Tetragonal LaAlTe3 from first principles

LaAlTe3 was derived from LaAlSe3 (I-4m2; itself a randomly generated crystal) by replacing Se by Te.

We optimised the atoms and lattice with plane-wave PBEsol in VASP, keeping the symmetry. For comparison we relaxed it with the machine-learned potential PET-OMat-S+D3(BJ) and PBE (GPAW).

Computing times, on virtual CPUs of a shared server
Method | k-points | One run
PBEsol (VASP) | 7×7×7 | not given
PBE (GPAW) | 7×7×7 | 19 min on 2 CPUs
r2SCAN (GPAW) | 7×7×7 | 30 min on 2 CPUs
HSE06 (PySCF) | 4×4×4 | not given
PET-OMat-S+D3(BJ) | n/a | under 1 s on 1 CPU
One run is the wall time to compute the 5-atom cell from scratch, at fixed geometry with those k-points, plus any analysis of its bands, orbitals and charges, which differs between methods.

Formation energy (eV/atom): PBEsol gives −0.821, PET-OMat-S+D3(BJ) gives −0.824, PBE gives −0.885
Volume per atom (Å³): PBEsol gives 36.10, PET-OMat-S+D3(BJ) gives 36.25, PBE gives 37.57
Highest TO phonon at Γ (cm⁻¹): PBEsol gives 298, PET-OMat-S+D3(BJ) gives 327

It has no band gap in PBEsol.

At 0 K, local-orbital PBE+D3(BJ) in the program CP2K finds a vibration that is very soft or unstable.

The crystal is tetragonal (I-4m2). Its primitive cell in extended XYZ format, in Å:
5
Lattice="0 -4.3944 0 -4.3944 0 0 2.1972 -2.1972 -9.3484" pbc="T T T"
Al -2.197 -2.197 0
Te -2.197 -4.394 -1.496
Te 0 -2.197 -4.674
Te -2.197 -4.394 -7.852
La -2.197 -4.394 -4.674

La has 6 Te at 3.11 to 3.18 Å; Al has 4 Te at 2.66 Å.